Relaxed crystal structures

CePd2Ga2 (P4/nmm), relaxed in r2SCAN:
{"group": "P4/nmm", "origin": 2, "cell": {"a": 4.4, "c": 9.939}, "sites": [["Ce", "2c", 0.25, 0.25, 0.2509], ["Pd", "2a", 0.75, 0.25, 0], ["Pd", "2c", 0.25, 0.25, 0.6287], ["Ga", "2b", 0.75, 0.25, 0.5], ["Ga", "2c", 0.25, 0.25, 0.8768]]}

CeGa3 (P63/mmc), relaxed in r2SCAN:
{"group": "P6_3/mmc", "cell": {"a": 6.485, "c": 4.48}, "sites": [["Ce", "2c", "1/3", "2/3", 0.25], ["Ga", "6h", 0.8586, 0.7172, 0.25]]}
